Relaxed structures from a DFT study of the intrinsic stacking fault on (111) in a random fcc Ag0.917Cu0.083 alloy

They can include metastable forms and reference structures, such as a clean host or a free molecule. Learned potentials proposed many of the starting structures, and made any amorphous part.

The alloy (Ag66Cu6), relaxed in r2SCAN:
72
Lattice="8.6314 -4.9833 0 0 9.9667 0 1.4386 0.8306 14.1329" pbc="T T T"
Ag 4.31 0.829 1.131
Ag 7.165 0.806 1.122
Ag 5.751 -1.665 1.163
Ag 8.706 -1.662 1.168
Ag 1.461 0.862 1.161
Cu 2.886 3.318 1.176
Ag 5.693 3.323 1.181
Ag 8.603 3.33 1.153
Ag 1.463 5.772 1.175
Ag 4.315 5.801 1.211
Ag 7.178 5.842 1.198
Ag 2.855 8.297 1.172
Ag 8.608 -3.316 3.539
Ag 4.336 -0.873 3.515
Ag 7.178 -0.864 3.501
Ag 2.886 1.681 3.483
Ag 5.746 1.661 3.529
Ag 8.622 1.661 3.491
Ag 1.482 4.151 3.533
Ag 4.296 4.181 3.533
Ag 7.162 4.201 3.517
Cu 5.754 6.653 3.503
Ag 1.435 9.135 3.524
Ag 2.914 6.618 3.564
Ag 7.17 -2.491 5.836
Ag 8.654 0.004 5.846
Ag 5.723 5.019 5.819
Ag 4.318 7.434 5.844
Ag 2.888 0.015 5.871
Ag 5.742 0.026 5.891
Ag 7.197 2.513 5.865
Ag 1.481 2.555 5.917
Ag 4.271 2.57 5.914
Cu 2.872 4.949 5.916
Ag 8.657 4.998 5.898
Ag 1.467 7.43 5.871
Ag 5.739 -1.658 8.226
Ag 8.632 -1.66 8.218
Ag 7.197 0.836 8.23
Cu 2.879 3.325 8.221
Ag 5.747 3.329 8.217
Ag 8.659 3.319 8.234
Ag 1.479 5.741 8.183
Ag 4.273 5.744 8.171
Ag 7.189 5.818 8.217
Ag 2.885 8.305 8.214
Ag 1.489 0.906 8.273
Ag 4.28 0.915 8.277
Cu 2.886 1.694 10.541
Ag 1.492 4.075 10.525
Ag 4.286 4.08 10.532
Ag 8.655 -3.317 10.594
Ag 4.286 -0.791 10.572
Ag 7.195 -0.814 10.62
Ag 8.632 1.635 10.598
Ag 5.761 1.652 10.632
Ag 7.19 4.157 10.581
Ag 2.878 6.626 10.574
Ag 5.732 6.637 10.58
Ag 1.461 9.174 10.585
Ag 5.759 -1.631 12.95
Ag 1.462 0.85 12.915
Ag 4.324 0.826 12.906
Cu 7.178 0.825 12.95
Ag 2.898 3.306 12.924
Ag 8.595 3.285 12.936
Ag 1.396 5.794 12.924
Ag 2.866 8.276 12.947
Ag 8.616 -1.615 12.954
Ag 5.753 3.301 12.975
Ag 4.322 5.768 12.982
Ag 7.202 5.825 12.954

The alloy (Ag66Cu6), relaxed in r2SCAN:
72
Lattice="8.6316 -4.9835 0 0 9.9669 0 -1.4386 0.8306 14.1328" pbc="T T T"
Ag 5.744 1.704 1.147
Ag 4.314 -0.836 1.17
Ag 7.181 -0.844 1.208
Ag -0.026 1.652 1.218
Ag 2.894 1.677 1.154
Ag 4.362 4.125 1.162
Cu 7.197 4.147 1.175
Ag 1.439 4.16 1.198
Ag 2.889 6.627 1.192
Ag 5.806 6.612 1.202
Ag -0.035 6.683 1.175
Ag 1.396 9.133 1.183
Ag 4.375 -2.508 3.534
Cu 7.207 -2.479 3.544
Ag -0.029 0.018 3.504
Ag 2.87 -0.018 3.528
Ag 5.759 -0.012 3.531
Ag 7.175 2.519 3.495
Ag -0.033 4.951 3.549
Ag 5.796 5 3.495
Ag 1.409 2.493 3.574
Ag 4.274 2.497 3.582
Ag 2.881 4.945 3.585
Ag 1.444 7.442 3.552
Ag 7.209 -4.12 5.839
Ag 5.797 -1.665 5.848
Ag 1.467 0.853 5.894
Ag 4.292 0.866 5.906
Ag 7.179 0.858 5.891
Ag 0.05 3.324 5.908
Ag 5.706 3.335 5.892
Ag 1.459 5.737 5.94
Ag 4.305 5.772 5.894
Ag 0.003 8.307 5.875
Ag 2.892 8.281 5.892
Cu 2.839 3.332 5.961
Ag 1.448 -0.825 8.242
Ag 4.328 -0.837 8.227
Ag 7.232 -0.824 8.232
Ag 2.867 1.733 8.245
Cu 1.463 4.131 8.197
Ag 4.244 4.127 8.244
Ag 7.195 4.165 8.22
Ag 0.012 6.621 8.242
Ag 5.757 6.639 8.228
Ag 0.028 1.706 8.256
Ag 5.722 1.687 8.294
Ag 2.854 6.596 8.27
Ag 0.031 4.967 10.548
Ag 7.192 -2.495 10.608
Ag -0.003 0.013 10.602
Ag 2.904 0.044 10.576
Ag 5.742 0.034 10.598
Ag 1.507 2.52 10.599
Ag 7.151 2.495 10.606
Ag 2.893 4.912 10.61
Ag 5.728 4.944 10.578
Ag 1.437 7.477 10.608
Ag 4.313 7.464 10.6
Cu 4.29 2.515 10.651
Ag 1.447 0.865 12.949
Ag 4.287 0.91 12.915
Ag 0.039 3.321 12.948
Cu 2.901 3.305 12.887
Ag 5.686 3.341 12.944
Ag 1.47 5.761 12.949
Ag 2.884 -1.656 12.956
Ag 5.751 -1.639 12.955
Ag 7.199 0.833 12.959
Ag 4.311 5.778 12.986
Ag 7.156 5.806 12.996
Ag -0.001 8.301 12.955

The alloy (Ag66Cu6), relaxed in r2SCAN:
72
Lattice="8.6316 -4.9835 0 0 9.9669 0 0 -1.6612 14.1327" pbc="T T T"
Ag 4.317 0.847 1.141
Ag 2.898 3.29 1.141
Ag 5.755 3.3 1.122
Ag 7.225 -4.228 1.221
Ag 2.855 -1.653 1.17
Ag 5.768 -1.644 1.172
Ag 1.396 0.753 1.235
Ag 7.226 0.869 1.165
Ag 0.016 3.309 1.168
Cu 8.625 3.34 1.205
Ag 1.428 5.841 1.178
Ag 4.322 5.816 1.175
Ag 4.31 -2.494 3.532
Ag 7.203 -2.518 3.529
Cu 0.007 -0.018 3.502
Ag 8.616 0.014 3.539
Ag 1.406 2.453 3.542
Ag 7.236 2.57 3.472
Ag 2.864 4.967 3.535
Ag 5.777 4.975 3.537
Ag 1.406 7.551 3.486
Ag 2.876 0.022 3.585
Ag 5.733 0.032 3.566
Ag 4.315 2.475 3.566
Ag 7.232 -4.16 5.843
Ag 0.014 8.341 5.843
Ag 2.906 -1.633 5.899
Ag 5.734 -1.614 5.898
Ag 8.616 -1.636 5.903
Ag 1.484 0.833 5.906
Ag 7.143 0.855 5.895
Ag 2.893 3.252 5.932
Ag 5.737 3.283 5.892
Ag 1.445 5.828 5.878
Ag 4.323 5.796 5.892
Cu 4.279 0.849 5.96
Ag 5.765 -3.325 8.218
Ag 4.307 -0.757 8.242
Cu 2.901 1.64 8.189
Ag 5.683 1.637 8.243
Ag 0.035 1.664 8.232
Ag 1.451 4.129 8.245
Ag 7.192 4.147 8.228
Ag 0.004 6.657 8.225
Ag 2.886 6.651 8.248
Ag 1.464 -0.787 8.261
Ag 7.161 -0.803 8.298
Ag 4.287 4.107 8.267
Ag 1.471 2.464 10.541
Ag 8.627 -4.996 10.614
Ag 7.181 -2.468 10.595
Ag 4.345 -2.446 10.573
Ag 2.949 0.024 10.596
Ag 8.596 -0.003 10.607
Ag 4.325 2.418 10.598
Ag 7.167 2.448 10.579
Ag 2.867 4.986 10.622
Ag 5.745 4.977 10.591
Ag 1.439 7.481 10.611
Cu 5.731 0.021 10.65
Ag 2.895 -1.622 12.948
Ag 5.739 -1.591 12.907
Ag 1.488 0.806 12.945
Cu 4.353 0.812 12.879
Ag 7.147 0.828 12.933
Ag 0.015 3.297 12.936
Ag 2.898 3.275 12.941
Ag 5.726 3.294 12.94
Ag 4.308 5.832 12.947
Ag 7.187 -4.167 12.961
Ag 8.618 3.287 12.997
Ag 1.4 5.821 12.997

The alloy (Ag66Cu6), relaxed in r2SCAN:
72
Lattice="8.6316 -4.9835 0 0 9.9669 0 1.4386 0.8306 14.1319" pbc="T T T"
Ag 4.325 0.871 1.125
Ag 2.93 3.318 1.122
Ag 5.794 3.319 1.139
Ag 8.651 -1.692 1.206
Ag 5.752 -1.629 1.151
Ag 1.399 0.809 1.204
Ag 7.225 0.866 1.162
Cu 8.619 3.312 1.165
Ag 1.44 5.83 1.17
Ag 4.33 5.831 1.181
Ag 7.228 5.788 1.213
Ag 2.824 8.321 1.177
Cu 8.632 -3.32 3.531
Ag 4.311 -0.808 3.512
Ag 7.222 -0.843 3.523
Ag 2.833 1.667 3.509
Ag 8.649 1.682 3.487
Ag 1.453 4.117 3.524
Ag 7.214 4.159 3.52
Ag 2.907 6.64 3.546
Ag 5.814 6.663 3.523
Ag 1.385 9.156 3.504
Ag 5.758 1.692 3.557
Ag 4.359 4.143 3.56
Ag 8.636 -1.694 5.844
Ag 1.422 0.84 5.847
Ag 5.74 -1.668 5.889
Ag 4.325 0.866 5.885
Ag 7.166 0.864 5.891
Ag 2.952 3.33 5.929
Ag 8.568 3.308 5.899
Ag 4.351 5.749 5.93
Ag 1.419 5.807 5.884
Ag 7.191 5.782 5.852
Ag 2.862 8.303 5.88
Cu 5.726 3.34 5.95
Ag 8.623 -3.335 8.236
Ag 4.314 -0.824 8.245
Ag 7.196 -0.837 8.223
Ag 5.739 1.735 8.234
Ag 1.464 4.146 8.234
Cu 4.341 4.133 8.2
Ag 7.119 4.132 8.233
Ag 2.885 6.61 8.238
Ag 1.434 9.139 8.232
Ag 2.894 1.697 8.265
Ag 8.595 1.678 8.297
Ag 5.728 6.6 8.262
Ag 2.905 4.956 10.542
Ag 7.18 -2.499 10.598
Ag 2.873 0.005 10.614
Ag 5.777 0.047 10.568
Ag 8.617 0.021 10.599
Ag 1.432 2.478 10.621
Ag 4.384 2.516 10.596
Cu 7.166 2.514 10.641
Ag 5.763 4.911 10.593
Ag 8.601 4.938 10.583
Ag 1.399 7.468 10.607
Ag 4.301 7.479 10.612
Ag 5.739 -1.638 12.948
Ag 4.329 0.872 12.947
Ag 7.173 0.906 12.897
Ag 2.927 3.31 12.946
Cu 5.794 3.311 12.877
Ag 8.582 3.32 12.931
Ag 1.453 5.786 12.948
Ag 4.339 5.778 12.931
Ag 7.164 5.789 12.948
Ag 8.628 -1.667 12.966
Ag 1.421 0.797 13
Ag 2.836 8.312 12.992

The alloy (Ag66Cu6), relaxed in r2SCAN:
72
Lattice="8.6316 -4.9835 0 0 9.9669 0 -1.4386 0.8306 14.131" pbc="T T T"
Ag 4.312 0.865 1.131
Ag 2.915 3.315 1.129
Ag 5.782 3.318 1.141
Ag 7.222 -4.17 1.197
Ag 5.746 -1.635 1.15
Ag 1.397 0.815 1.215
Ag 7.214 0.866 1.167
Ag 0.006 3.294 1.199
Ag 1.425 5.832 1.17
Ag 4.321 5.826 1.184
Cu -0.014 8.295 1.16
Ag 2.816 8.316 1.17
Ag 5.806 -3.33 3.522
Ag 1.402 -0.808 3.497
Ag 4.305 -0.837 3.504
Ag 7.208 -0.848 3.523
Cu 0.005 1.673 3.53
Ag 2.841 1.672 3.545
Ag 5.717 1.669 3.548
Ag 1.415 4.12 3.517
Ag 7.229 4.17 3.477
Ag 2.88 6.625 3.539
Ag -0.008 6.669 3.493
Ag 4.312 4.124 3.552
Ag 7.213 -2.502 5.845
Ag 0 0.039 5.833
Ag 2.908 0.049 5.88
Ag 5.741 0.031 5.88
Ag 1.461 2.506 5.889
Cu 4.312 2.486 5.878
Ag 7.154 2.497 5.87
Ag 2.875 4.921 5.922
Ag 5.723 4.928 5.882
Ag 0.025 4.985 5.908
Ag 1.436 7.495 5.869
Ag 4.318 7.462 5.879
Ag 4.319 -0.853 8.235
Ag 1.452 -0.82 8.23
Ag 7.224 -0.834 8.231
Ag 2.899 1.722 8.233
Ag 5.717 1.684 8.236
Cu 1.439 4.151 8.243
Ag 7.223 4.162 8.232
Ag 0.01 6.618 8.237
Ag 2.847 6.58 8.249
Ag 5.767 6.628 8.236
Ag 0.047 1.717 8.251
Ag 4.288 4.109 8.251
Ag 0.028 4.961 10.55
Ag 7.195 -2.501 10.616
Ag 0.005 0.009 10.61
Ag 2.901 0.044 10.575
Ag 5.738 0.033 10.585
Ag 1.518 2.517 10.597
Cu 4.298 2.512 10.647
Ag 7.145 2.485 10.594
Ag 2.894 4.91 10.596
Ag 5.736 4.943 10.592
Ag 1.427 7.479 10.606
Ag 4.306 7.464 10.596
Ag 2.86 -1.641 12.946
Ag 7.202 0.806 12.943
Ag 1.45 0.873 12.95
Ag 4.294 0.906 12.902
Ag 0.049 3.311 12.947
Cu 2.917 3.311 12.885
Ag 5.705 3.32 12.936
Ag 1.461 5.778 12.934
Ag 4.286 5.789 12.949
Ag 5.749 -1.661 12.953
Ag 7.18 5.783 12.999
Ag -0.044 8.309 12.981

The alloy (Ag66Cu6), relaxed in r2SCAN:
72
Lattice="8.6316 -4.9835 0 0 9.9669 0 0 -1.6612 14.134" pbc="T T T"
Ag 5.746 -1.636 1.139
Ag 4.315 0.865 1.133
Ag 2.916 3.314 1.133
Ag 5.783 3.318 1.142
Ag 7.226 -4.17 1.192
Ag 2.819 -1.657 1.169
Ag 1.398 0.813 1.217
Ag 7.214 0.867 1.162
Ag 0.007 3.293 1.202
Cu 8.622 3.313 1.151
Ag 1.427 5.83 1.173
Ag 4.322 5.825 1.187
Ag 5.813 -3.326 3.517
Ag 1.406 -0.814 3.494
Ag 4.31 -0.842 3.499
Ag 7.204 -0.847 3.513
Cu 0.01 1.67 3.535
Ag 2.848 1.665 3.544
Ag 8.624 1.69 3.484
Ag 1.418 4.116 3.524
Ag 7.233 4.17 3.469
Ag 2.885 6.62 3.547
Ag 5.716 1.67 3.553
Ag 4.317 4.118 3.553
Ag 7.229 -2.489 5.844
Ag 0.007 0.029 5.826
Ag 4.336 -2.502 5.881
Ag 2.905 0.02 5.866
Ag 5.732 0.036 5.88
Ag 8.623 0.024 5.871
Ag 1.488 2.487 5.883
Cu 4.274 2.495 5.927
Ag 7.144 2.501 5.868
Ag 2.901 4.904 5.92
Ag 5.745 4.951 5.857
Ag 1.439 7.475 5.87
Ag 7.19 -4.147 8.217
Ag 2.868 -1.66 8.231
Ag 1.463 0.845 8.232
Ag 4.298 0.875 8.228
Ag 0.055 3.32 8.213
Cu 2.907 3.287 8.174
Ag 5.665 3.318 8.187
Ag 8.608 3.319 8.219
Ag 1.45 5.772 8.236
Ag 4.297 5.791 8.237
Ag 5.756 -1.624 8.26
Ag 7.163 0.821 8.276
Ag 1.469 2.501 10.544
Ag 4.335 -2.469 10.583
Ag 7.182 -2.449 10.584
Ag 0.024 0.003 10.601
Ag 2.966 0.004 10.633
Cu 5.724 0.035 10.646
Ag 8.576 0.003 10.607
Ag 4.333 2.447 10.592
Ag 7.169 2.477 10.588
Ag 2.876 4.946 10.56
Ag 5.764 4.983 10.589
Ag 1.441 7.47 10.603
Ag 5.731 -1.582 12.9
Cu 4.357 0.828 12.893
Ag 7.143 0.835 12.937
Ag 0.008 3.298 12.949
Ag 2.9 3.287 12.94
Ag 4.296 5.825 12.939
Ag 7.193 -4.153 12.95
Ag 2.886 -1.628 12.963
Ag 1.488 0.822 12.952
Ag 5.727 3.303 12.954
Ag 8.625 3.293 12.994
Ag 1.403 5.811 12.976

The alloy (Ag66Cu6), relaxed in r2SCAN:
72
Lattice="8.6316 -4.9835 0 0 9.9669 0 1.4386 0.8306 14.1322" pbc="T T T"
Ag 5.747 -1.641 1.144
Ag 4.305 0.861 1.132
Ag 2.908 3.313 1.138
Ag 8.633 -1.691 1.203
Ag 1.402 0.811 1.207
Ag 7.205 0.859 1.177
Ag 5.773 3.314 1.152
Cu 8.626 3.316 1.162
Ag 1.42 5.838 1.167
Ag 4.321 5.822 1.186
Ag 7.226 5.79 1.185
Ag 2.822 8.321 1.157
Cu 8.643 -3.314 3.527
Ag 7.203 -0.851 3.521
Ag 4.309 -0.844 3.5
Ag 2.847 1.666 3.545
Ag 8.621 1.691 3.489
Ag 1.415 4.12 3.521
Ag 7.231 4.169 3.472
Ag 2.882 6.621 3.537
Ag 5.813 6.634 3.516
Ag 1.407 9.154 3.489
Ag 5.711 1.67 3.561
Ag 4.316 4.12 3.559
Ag 7.236 -2.5 5.837
Ag 8.643 5.013 5.819
Ag 2.908 0.023 5.867
Ag 5.734 0.034 5.882
Ag 8.622 0.024 5.875
Ag 1.489 2.493 5.88
Cu 4.279 2.503 5.936
Ag 7.144 2.504 5.874
Ag 2.899 4.908 5.916
Ag 5.743 4.941 5.873
Ag 1.442 7.479 5.865
Ag 4.332 7.454 5.873
Ag 5.768 -1.666 8.209
Ag 8.675 -1.659 8.218
Ag 1.457 0.866 8.218
Ag 4.309 0.901 8.217
Cu 2.902 3.3 8.167
Ag 5.685 3.296 8.227
Ag 8.628 3.335 8.21
Ag 1.458 5.788 8.223
Ag 4.292 5.764 8.248
Ag 7.192 5.797 8.22
Ag 2.891 8.314 8.226
Ag 7.166 0.854 8.272
Ag 2.905 1.684 10.537
Ag 1.48 4.136 10.539
Ag 8.623 -3.335 10.592
Ag 4.348 -0.766 10.571
Ag 7.187 -0.792 10.584
Cu 5.755 1.697 10.625
Ag 8.62 1.664 10.577
Ag 4.341 4.083 10.596
Ag 7.145 4.077 10.617
Ag 5.755 6.646 10.573
Ag 2.891 6.658 10.601
Ag 1.436 9.145 10.584
Ag 5.739 -1.659 12.943
Ag 8.624 -1.665 12.939
Ag 4.347 0.901 12.894
Ag 7.15 0.905 12.898
Cu 5.752 3.295 12.892
Ag 1.426 5.797 12.942
Ag 4.333 5.769 12.941
Ag 7.162 5.77 12.944
Ag 1.446 0.812 12.98
Ag 2.9 3.314 12.955
Ag 8.622 3.334 12.98
Ag 2.858 8.32 12.97
